Relaxed surfaces of Zr3IrN (Cmcm)

Miller indices refer to the conventional cell with roughly a = 3.3 Å, b = 11.6 Å, c = 8.9 Å. A slab's termination, or an adsorbate's site, needn't be the most stable one. Unless it was free, the lattice is the bulk crystal's, which may come from another functional.

A (130) slab (6 Ir, 6 N and 18 Zr atoms), relaxed in r2SCAN:
30
Lattice="7.6123 0 0 0 8.8746 0 0 0 21.2151" pbc="T T F"
Zr 4.962 6.656 7.746
Ir 2.274 6.656 7.778
Zr 0.055 4.933 7.882
Zr 0.055 8.379 7.882
N 5.5 4.459 8.121
N 5.5 8.853 8.121
Zr 3.273 0.445 8.404
Zr 3.273 3.992 8.404
Zr 5.984 2.219 8.594
Ir 1.151 2.219 8.692
Ir 0.058 6.656 9.912
Zr 2.864 6.656 10.268
Zr 5.561 4.955 10.39
Zr 5.561 8.357 10.39
N 3.315 0 10.608
N 3.315 4.437 10.608
Zr 1.069 0.518 10.825
Zr 1.069 3.919 10.825
Zr 3.766 2.219 10.947
Ir 6.572 2.219 11.303
Ir 5.479 6.656 12.523
Zr 0.645 6.656 12.622
Zr 3.357 4.882 12.811
Zr 3.357 8.43 12.811
N 1.13 0.021 13.094
N 1.13 4.416 13.094
Zr 6.575 0.496 13.333
Zr 6.575 3.942 13.333
Ir 4.356 2.219 13.437
Zr 1.668 2.219 13.469

A (130) slab with O added as an adsorbate (6 Ir, 6 N, 1 O and 18 Zr atoms), relaxed in r2SCAN with the first 16 atoms held:
31
Lattice="7.6123 0 0 0 8.8746 0 0 0 21.2151" pbc="T T F"
Ir 2.274 6.656 6.528
Zr 4.962 6.656 6.496
Zr 0.055 4.933 6.632
Zr 0.055 8.379 6.632
N 5.5 4.459 6.871
N 5.5 8.853 6.871
Zr 3.273 0.445 7.154
Zr 3.273 3.992 7.154
Zr 5.984 2.219 7.344
Ir 1.151 2.219 7.442
Ir 0.058 6.656 8.662
Zr 2.864 6.656 9.018
Zr 5.561 4.955 9.14
Zr 5.561 8.357 9.14
N 3.315 0 9.358
N 3.315 4.437 9.358
Zr 1.051 0.531 9.58
Zr 1.051 3.906 9.58
Zr 3.769 2.219 9.669
Ir 6.567 2.219 10.04
Zr 0.569 6.657 11.346
Ir 5.448 6.656 11.279
Zr 3.362 4.885 11.555
Zr 3.362 8.427 11.555
N 1.117 4.446 11.784
N 1.118 8.868 11.784
Ir 4.289 2.218 12.147
Zr 6.621 0.582 12.202
Zr 6.621 3.858 12.202
Zr 1.63 2.219 12.264
O 7.401 2.22 13.271

A (130) slab with O added as an adsorbate (6 Ir, 6 N, 1 O and 18 Zr atoms), relaxed in r2SCAN with the first 16 atoms held:
31
Lattice="7.6123 0 0 0 8.8746 0 0 0 21.2151" pbc="T T F"
Ir 2.274 6.656 6.528
Zr 4.962 6.656 6.496
Zr 0.055 4.933 6.632
Zr 0.055 8.379 6.632
N 5.5 4.459 6.871
N 5.5 8.853 6.871
Zr 3.273 0.445 7.154
Zr 3.273 3.992 7.154
Zr 5.984 2.219 7.344
Ir 1.151 2.219 7.442
Ir 0.058 6.656 8.662
Zr 2.864 6.656 9.018
Zr 5.561 4.955 9.14
Zr 5.561 8.357 9.14
N 3.315 0 9.358
N 3.315 4.437 9.358
Zr 1.096 0.5 9.605
Zr 1.096 3.937 9.605
Zr 3.783 2.219 9.761
Ir 6.56 2.218 9.994
Ir 5.582 6.657 11.185
Zr 0.761 6.655 11.497
Zr 3.344 5.024 11.668
Zr 3.344 8.288 11.669
N 1.094 0.116 11.824
N 1.094 4.321 11.824
Zr 6.566 0.509 12.051
Zr 6.565 3.926 12.051
Zr 1.683 2.219 12.243
Ir 4.315 2.218 12.25
O 2.51 6.656 12.674

A (130) slab (6 Ir, 6 N and 18 Zr atoms), relaxed in RPBE:
30
Lattice="7.6657 0 0 0 8.9424 0 0 0 21.2665" pbc="T T F"
Ir 2.347 6.707 7.764
Zr 5.107 6.707 7.834
Zr 0.058 4.875 7.878
Zr 0.058 8.538 7.878
N 5.567 0.017 8.124
N 5.567 4.454 8.124
Zr 3.383 0.352 8.431
Zr 3.383 4.12 8.431
Ir 1.315 2.236 8.551
Zr 6.143 2.236 8.744
Ir 0.111 6.707 9.777
Zr 2.882 6.707 10.313
Zr 5.628 5.021 10.506
Zr 5.628 8.393 10.506
N 3.318 0 10.633
N 3.318 4.471 10.633
Zr 1.009 0.55 10.76
Zr 1.009 3.922 10.76
Zr 3.755 2.236 10.954
Ir 6.525 2.236 11.489
Zr 0.494 6.707 12.523
Ir 5.322 6.707 12.716
Zr 3.254 4.823 12.835
Zr 3.254 8.591 12.835
N 1.07 4.488 13.143
N 1.07 8.926 13.143
Zr 6.579 0.404 13.389
Zr 1.53 2.236 13.433
Zr 6.579 4.067 13.389
Ir 4.29 2.236 13.502

A (130) slab with H added as an adsorbate (1 H, 6 Ir, 6 N and 18 Zr atoms), relaxed in RPBE with the first 16 atoms held:
31
Lattice="7.6657 0 0 0 8.9424 0 0 0 21.2665" pbc="T T F"
Ir 2.347 6.707 6.514
Zr 0.058 4.875 6.628
Zr 5.107 6.707 6.584
Zr 0.058 8.538 6.628
N 5.567 0.017 6.874
N 5.567 4.454 6.874
Zr 3.383 0.352 7.181
Zr 3.383 4.12 7.181
Ir 1.315 2.236 7.301
Zr 6.143 2.236 7.494
Ir 0.111 6.707 8.527
Zr 2.882 6.707 9.063
Zr 5.628 5.021 9.256
Zr 5.628 8.393 9.256
N 3.318 0 9.383
N 3.318 4.471 9.383
Zr 1.01 0.547 9.524
Zr 1.01 3.925 9.524
Zr 3.75 2.236 9.668
Ir 6.524 2.235 10.218
Zr 0.467 6.706 11.286
Ir 5.344 6.708 11.443
Zr 3.269 4.812 11.585
Zr 3.269 8.602 11.586
N 1.073 4.485 11.878
N 1.073 8.929 11.877
Zr 6.597 0.461 12.178
Zr 1.548 2.236 12.202
Ir 4.29 2.235 12.214
Zr 6.597 4.009 12.177
H 7.422 2.235 13.287

A (130) slab with H added as an adsorbate (1 H, 6 Ir, 6 N and 18 Zr atoms), relaxed in RPBE with the first 16 atoms held:
31
Lattice="7.6657 0 0 0 8.9424 0 0 0 21.2665" pbc="T T F"
Ir 2.347 6.707 6.514
Zr 0.058 4.875 6.628
Zr 5.107 6.707 6.584
Zr 0.058 8.538 6.628
N 5.567 0.017 6.874
N 5.567 4.454 6.874
Zr 3.383 0.352 7.181
Zr 3.383 4.12 7.181
Ir 1.315 2.236 7.301
Zr 6.143 2.236 7.494
Ir 0.111 6.707 8.527
Zr 2.882 6.707 9.063
Zr 5.628 5.021 9.256
Zr 5.628 8.393 9.256
N 3.318 0 9.383
N 3.318 4.471 9.383
Zr 1 0.55 9.515
Zr 1 3.921 9.515
Zr 3.739 2.236 9.705
Ir 6.476 2.236 10.253
Zr 0.498 6.707 11.273
Ir 5.322 6.707 11.469
Zr 3.246 4.831 11.566
Zr 3.246 8.583 11.566
N 1.076 4.492 11.903
N 1.076 8.922 11.903
Zr 6.574 0.401 12.154
Zr 1.52 2.236 12.165
Zr 6.574 4.071 12.154
Ir 4.357 2.236 12.335
H 3.268 2.236 13.619

A (130) slab with H added as an adsorbate (1 H, 6 Ir, 6 N and 18 Zr atoms), relaxed in RPBE with the first 16 atoms held:
31
Lattice="7.6657 0 0 0 8.9424 0 0 0 21.2665" pbc="T T F"
Ir 2.347 6.707 6.514
Zr 0.058 4.875 6.628
Zr 5.107 6.707 6.584
Zr 0.058 8.538 6.628
N 5.567 0.017 6.874
N 5.567 4.454 6.874
Zr 3.383 0.352 7.181
Zr 3.383 4.12 7.181
Ir 1.315 2.236 7.301
Zr 6.143 2.236 7.494
Ir 0.111 6.707 8.527
Zr 2.882 6.707 9.063
Zr 5.628 5.021 9.256
Zr 5.628 8.393 9.256
N 3.318 0 9.383
N 3.318 4.471 9.383
Zr 1.032 0.542 9.539
Zr 1.032 3.93 9.539
Zr 3.766 2.236 9.735
Ir 6.525 2.236 10.2
Zr 0.627 6.711 11.36
Ir 5.44 6.707 11.396
Zr 3.261 4.923 11.618
Zr 3.262 8.489 11.618
N 1.073 0.046 11.881
N 1.075 4.419 11.882
Zr 6.583 0.42 12.123
Zr 6.586 4.052 12.123
Zr 1.59 2.234 12.202
Ir 4.285 2.237 12.283
H 2.417 6.706 12.459

A (130) slab with H added as an adsorbate (1 H, 6 Ir, 6 N and 18 Zr atoms), relaxed in RPBE with the first 16 atoms held:
31
Lattice="7.6657 0 0 0 8.9424 0 0 0 21.2665" pbc="T T F"
Ir 2.347 6.707 6.514
Zr 0.058 4.875 6.628
Zr 5.107 6.707 6.584
Zr 0.058 8.538 6.628
N 5.567 0.017 6.874
N 5.567 4.454 6.874
Zr 3.383 0.352 7.181
Zr 3.383 4.12 7.181
Ir 1.315 2.236 7.301
Zr 6.143 2.236 7.494
Ir 0.111 6.707 8.527
Zr 2.882 6.707 9.063
Zr 5.628 5.021 9.256
Zr 5.628 8.393 9.256
N 3.318 0 9.383
N 3.318 4.471 9.383
Zr 0.998 0.563 9.505
Zr 0.998 3.908 9.505
Zr 3.76 2.236 9.716
Ir 6.51 2.235 10.244
Zr 0.445 6.707 11.247
Zr 3.218 4.823 11.578
Ir 5.319 6.708 11.585
Zr 3.218 8.59 11.579
N 1.047 4.488 11.882
N 1.047 8.926 11.883
Zr 6.551 0.389 12.138
Zr 6.551 4.081 12.138
Zr 1.497 2.236 12.189
Ir 4.243 2.236 12.272
H 4.055 6.704 12.774

A (130) slab with OH added as an adsorbate (1 H, 6 Ir, 6 N, 1 O and 18 Zr atoms), relaxed in RPBE with the first 16 atoms held:
32
Lattice="7.6657 0 0 0 8.9424 0 0 0 21.2665" pbc="T T F"
Ir 2.347 6.707 6.514
Zr 0.058 4.875 6.628
Zr 5.107 6.707 6.584
Zr 0.058 8.538 6.628
N 5.567 0.017 6.874
N 5.567 4.454 6.874
Zr 3.383 0.352 7.181
Zr 3.383 4.12 7.181
Ir 1.315 2.236 7.301
Zr 6.143 2.236 7.494
Ir 0.111 6.707 8.527
Zr 2.882 6.707 9.063
Zr 5.628 5.021 9.256
Zr 5.628 8.393 9.256
N 3.318 0 9.383
N 3.318 4.471 9.383
Zr 1.037 0.542 9.543
Zr 1.037 3.929 9.543
Zr 3.762 2.236 9.72
Ir 6.513 2.235 10.18
Zr 0.638 6.707 11.379
Ir 5.482 6.707 11.371
Zr 3.271 4.922 11.639
Zr 3.271 8.49 11.639
N 1.067 0.087 11.857
N 1.068 4.384 11.857
Zr 6.587 0.436 12.116
Zr 6.587 4.035 12.116
Zr 1.598 2.236 12.203
Ir 4.289 2.237 12.268
O 2.429 6.707 12.856
H 2.26 6.707 13.812

A (130) slab with OH added as an adsorbate (1 H, 6 Ir, 6 N, 1 O and 18 Zr atoms), relaxed in RPBE with the first 16 atoms held:
32
Lattice="7.6657 0 0 0 8.9424 0 0 0 21.2665" pbc="T T F"
Ir 2.347 6.707 6.514
Zr 0.058 4.875 6.628
Zr 5.107 6.707 6.584
Zr 0.058 8.538 6.628
N 5.567 0.017 6.874
N 5.567 4.454 6.874
Zr 3.383 0.352 7.181
Zr 3.383 4.12 7.181
Ir 1.315 2.236 7.301
Zr 6.143 2.236 7.494
Ir 0.111 6.707 8.527
Zr 2.882 6.707 9.063
Zr 5.628 5.021 9.256
Zr 5.628 8.393 9.256
N 3.318 0 9.383
N 3.318 4.471 9.383
Zr 0.995 0.565 9.52
Zr 0.994 3.91 9.521
Zr 3.749 2.237 9.672
Ir 6.499 2.228 10.279
Zr 0.463 6.702 11.266
Ir 5.363 6.712 11.462
Zr 3.262 4.821 11.577
Zr 3.262 8.595 11.579
N 1.062 8.906 11.849
N 1.067 4.499 11.857
Zr 6.594 0.424 12.208
Zr 1.527 2.243 12.227
Ir 4.215 2.228 12.237
Zr 6.587 4.045 12.197
O 7.424 2.235 13.598
H 7.429 2.245 14.569

A (130) slab (8 Ir, 8 N and 24 Zr atoms), relaxed in RPBE:
40
Lattice="7.6657 0 0 0 8.9424 0 0 0 23.7931" pbc="T T F"
Ir 2.296 6.707 7.702
Zr 4.995 6.707 7.747
Zr 0.057 4.952 7.927
Zr 0.057 8.462 7.927
N 5.524 4.499 8.096
N 5.524 8.915 8.096
Zr 3.284 0.487 8.451
Zr 5.97 2.236 8.533
Zr 3.284 3.984 8.451
Ir 1.114 2.236 8.74
Ir 0.05 6.707 9.908
Zr 2.866 6.707 10.23
Zr 5.579 4.991 10.411
Zr 5.579 8.422 10.411
N 3.346 0.015 10.614
N 3.346 4.456 10.614
Zr 1.104 0.5 10.909
Zr 1.104 3.972 10.909
Zr 3.876 2.236 11.094
Ir 6.615 2.236 11.171
Ir 5.514 6.707 12.622
Zr 0.587 6.707 12.699
Zr 3.359 4.971 12.884
Zr 3.359 8.443 12.884
N 1.117 4.486 13.179
N 1.117 8.927 13.179
Zr 6.55 0.52 13.382
Zr 6.55 3.951 13.382
Zr 1.597 2.236 13.563
Ir 4.413 2.236 13.885
Ir 3.349 6.707 15.053
Zr 1.179 4.959 15.342
Zr 6.159 6.707 15.26
Zr 1.179 8.455 15.342
N 6.605 0.027 15.698
N 6.605 4.444 15.698
Zr 4.406 0.48 15.866
Zr 4.406 3.991 15.866
Zr 7.134 2.236 16.046
Ir 2.167 2.236 16.091

A (130) slab with O added as an adsorbate (8 Ir, 8 N, 1 O and 24 Zr atoms), relaxed in RPBE with the first 20 atoms held:
41
Lattice="7.6657 0 0 0 8.9424 0 0 0 23.7931" pbc="T T F"
Ir 2.296 6.707 6.452
Zr 4.995 6.707 6.497
Zr 0.057 4.952 6.677
Zr 0.057 8.462 6.677
N 5.524 4.499 6.846
N 5.524 8.915 6.846
Zr 3.284 0.487 7.201
Zr 3.284 3.984 7.201
Zr 5.97 2.236 7.283
Ir 1.114 2.236 7.49
Ir 0.05 6.707 8.658
Zr 2.866 6.707 8.98
Zr 5.579 4.991 9.161
Zr 5.579 8.422 9.161
N 3.346 0.015 9.364
N 3.346 4.456 9.364
Zr 1.104 0.5 9.659
Zr 1.104 3.972 9.659
Zr 3.876 2.236 9.844
Ir 6.615 2.236 9.921
Zr 0.598 6.707 11.442
Ir 5.531 6.707 11.358
Zr 3.366 4.972 11.653
Zr 3.366 8.441 11.654
N 1.111 4.489 11.944
N 1.111 8.925 11.943
Zr 6.528 0.53 12.142
Zr 6.527 3.941 12.141
Zr 1.594 2.236 12.286
Ir 4.402 2.236 12.646
Ir 3.315 6.707 13.816
Zr 6.074 6.706 13.98
Zr 1.184 4.955 14.094
Zr 1.185 8.457 14.093
N 6.586 4.484 14.377
N 6.587 8.929 14.378
Zr 4.464 0.587 14.758
Ir 2.057 2.24 14.817
Zr 7.091 2.237 14.844
Zr 4.461 3.883 14.758
O 5.226 2.235 15.869

A (130) slab with O added as an adsorbate (8 Ir, 8 N, 1 O and 24 Zr atoms), relaxed in RPBE with the first 20 atoms held:
41
Lattice="7.6657 0 0 0 8.9424 0 0 0 23.7931" pbc="T T F"
Ir 2.296 6.707 6.452
Zr 4.995 6.707 6.497
Zr 0.057 4.952 6.677
Zr 0.057 8.462 6.677
N 5.524 4.499 6.846
N 5.524 8.915 6.846
Zr 3.284 0.487 7.201
Zr 3.284 3.984 7.201
Zr 5.97 2.236 7.283
Ir 1.114 2.236 7.49
Ir 0.05 6.707 8.658
Zr 2.866 6.707 8.98
Zr 5.579 4.991 9.161
Zr 5.579 8.422 9.161
N 3.346 0.015 9.364
N 3.346 4.456 9.364
Zr 1.104 0.5 9.659
Zr 1.104 3.972 9.659
Zr 3.876 2.236 9.844
Ir 6.615 2.236 9.921
Ir 5.542 6.707 11.348
Zr 0.602 6.707 11.473
Zr 3.361 4.982 11.629
Zr 3.361 8.431 11.629
N 1.149 4.477 11.947
N 1.149 8.936 11.947
Zr 6.575 0.507 12.163
Zr 6.575 3.964 12.163
Zr 1.62 2.236 12.353
Ir 4.423 2.236 12.582
Ir 3.452 6.707 13.736
Zr 6.239 6.707 14.093
Zr 1.18 5.061 14.185
Zr 1.18 8.353 14.185
N 6.553 0.113 14.415
N 6.553 4.358 14.415
Zr 4.399 0.496 14.591
Zr 4.399 3.975 14.591
Zr 7.142 2.236 14.813
Ir 2.123 2.236 14.883
O 0.368 6.707 15.231

A (130) slab with H added as an adsorbate (1 H, 8 Ir, 8 N and 24 Zr atoms), relaxed in RPBE with the first 20 atoms held:
41
Lattice="7.6657 0 0 0 8.9424 0 0 0 23.7931" pbc="T T F"
Ir 2.296 6.707 6.452
Zr 4.995 6.707 6.497
Zr 0.057 4.952 6.677
Zr 0.057 8.462 6.677
N 5.524 4.499 6.846
N 5.524 8.915 6.846
Zr 3.284 0.487 7.201
Zr 3.284 3.984 7.201
Zr 5.97 2.236 7.283
Ir 1.114 2.236 7.49
Ir 0.05 6.707 8.658
Zr 2.866 6.707 8.98
Zr 5.579 4.991 9.161
Zr 5.579 8.422 9.161
N 3.346 0.015 9.364
N 3.346 4.456 9.364
Zr 1.104 0.5 9.659
Zr 1.104 3.972 9.659
Zr 3.876 2.236 9.844
Ir 6.615 2.236 9.921
Ir 5.533 6.706 11.38
Zr 0.6 6.707 11.465
Zr 3.365 4.974 11.631
Zr 3.365 8.439 11.631
N 1.136 4.487 11.939
N 1.135 8.927 11.939
Zr 6.56 0.513 12.146
Zr 6.56 3.96 12.147
Zr 1.604 2.235 12.314
Ir 4.419 2.238 12.614
Ir 3.391 6.703 13.773
Zr 6.196 6.709 14.045
Zr 1.186 4.991 14.113
Zr 1.186 8.425 14.114
N 6.59 0.054 14.438
N 6.591 4.418 14.438
Zr 4.41 0.488 14.605
Zr 4.411 3.987 14.607
Ir 2.143 2.233 14.838
Zr 7.153 2.236 14.804
H 0.372 6.708 15.059

A (130) slab with H added as an adsorbate (1 H, 8 Ir, 8 N and 24 Zr atoms), relaxed in RPBE with the first 20 atoms held:
41
Lattice="7.6657 0 0 0 8.9424 0 0 0 23.7931" pbc="T T F"
Ir 2.296 6.707 6.452
Zr 4.995 6.707 6.497
Zr 0.057 4.952 6.677
Zr 0.057 8.462 6.677
N 5.524 4.499 6.846
N 5.524 8.915 6.846
Zr 3.284 0.487 7.201
Zr 3.284 3.984 7.201
Zr 5.97 2.236 7.283
Ir 1.114 2.236 7.49
Ir 0.05 6.707 8.658
Zr 2.866 6.707 8.98
Zr 5.579 4.991 9.161
Zr 5.579 8.422 9.161
N 3.346 0.015 9.364
N 3.346 4.456 9.364
Zr 1.104 0.5 9.659
Zr 1.104 3.972 9.659
Zr 3.876 2.236 9.844
Ir 6.615 2.236 9.921
Ir 5.523 6.707 11.364
Zr 0.59 6.707 11.453
Zr 3.362 4.975 11.647
Zr 3.362 8.438 11.647
N 1.115 4.489 11.934
N 1.114 8.924 11.935
Zr 6.545 0.521 12.139
Zr 6.546 3.95 12.139
Zr 1.59 2.236 12.285
Ir 4.413 2.234 12.637
Ir 3.344 6.706 13.813
Zr 6.121 6.705 13.998
Zr 1.185 4.953 14.096
Zr 1.185 8.462 14.098
N 6.6 0.019 14.431
N 6.601 4.449 14.433
Zr 4.423 0.52 14.652
Zr 4.421 3.948 14.651
Ir 2.152 2.231 14.81
Zr 7.135 2.237 14.805
H 5.257 2.234 15.793

A (130) slab with H added as an adsorbate (1 H, 8 Ir, 8 N and 24 Zr atoms), relaxed in RPBE with the first 20 atoms held:
41
Lattice="7.6657 0 0 0 8.9424 0 0 0 23.7931" pbc="T T F"
Ir 2.296 6.707 6.452
Zr 4.995 6.707 6.497
Zr 0.057 4.952 6.677
Zr 0.057 8.462 6.677
N 5.524 4.499 6.846
N 5.524 8.915 6.846
Zr 3.284 0.487 7.201
Zr 3.284 3.984 7.201
Zr 5.97 2.236 7.283
Ir 1.114 2.236 7.49
Ir 0.05 6.707 8.658
Zr 2.866 6.707 8.98
Zr 5.579 4.991 9.161
Zr 5.579 8.422 9.161
N 3.346 0.015 9.364
N 3.346 4.456 9.364
Zr 1.104 0.5 9.659
Zr 1.104 3.972 9.659
Zr 3.876 2.236 9.844
Ir 6.615 2.236 9.921
Zr 0.587 6.707 11.435
Ir 5.515 6.707 11.37
Zr 3.363 4.966 11.636
Zr 3.363 8.447 11.635
N 1.121 4.493 11.919
N 1.121 8.92 11.92
Zr 6.549 0.518 12.135
Zr 6.55 3.954 12.136
Zr 1.573 2.235 12.28
Ir 4.367 2.236 12.655
Ir 3.377 6.708 13.808
Zr 6.19 6.707 14.005
Zr 1.195 4.97 14.073
Zr 1.194 8.444 14.073
N 6.642 0.025 14.445
N 6.643 4.448 14.446
Zr 4.43 0.455 14.642
Zr 4.432 4.017 14.642
Zr 7.148 2.236 14.764
Ir 2.308 2.238 14.85
H 1.265 2.239 16.165

A (130) slab with H added as an adsorbate (1 H, 8 Ir, 8 N and 24 Zr atoms), relaxed in RPBE with the first 20 atoms held:
41
Lattice="7.6657 0 0 0 8.9424 0 0 0 23.7931" pbc="T T F"
Ir 2.296 6.707 6.452
Zr 4.995 6.707 6.497
Zr 0.057 4.952 6.677
Zr 0.057 8.462 6.677
N 5.524 4.499 6.846
N 5.524 8.915 6.846
Zr 3.284 0.487 7.201
Zr 3.284 3.984 7.201
Zr 5.97 2.236 7.283
Ir 1.114 2.236 7.49
Ir 0.05 6.707 8.658
Zr 2.866 6.707 8.98
Zr 5.579 4.991 9.161
Zr 5.579 8.422 9.161
N 3.346 0.015 9.364
N 3.346 4.456 9.364
Zr 1.104 0.5 9.659
Zr 1.104 3.972 9.659
Zr 3.876 2.236 9.844
Ir 6.615 2.236 9.921
Zr 0.577 6.707 11.438
Ir 5.488 6.707 11.426
Zr 3.357 4.96 11.616
Zr 3.357 8.454 11.616
N 1.127 4.491 11.926
N 1.128 8.922 11.926
Zr 6.561 0.515 12.135
Zr 6.561 3.957 12.135
Zr 1.608 2.236 12.311
Ir 4.432 2.236 12.617
Ir 3.469 6.707 13.821
Zr 6.218 6.707 14.044
Zr 1.184 4.947 14.078
Zr 1.184 8.466 14.078
N 6.642 0.041 14.459
N 6.643 4.431 14.459
Zr 4.441 0.498 14.608
Zr 4.441 3.974 14.608
Ir 2.2 2.237 14.837
Zr 7.168 2.236 14.805
H 2.349 6.707 15.104
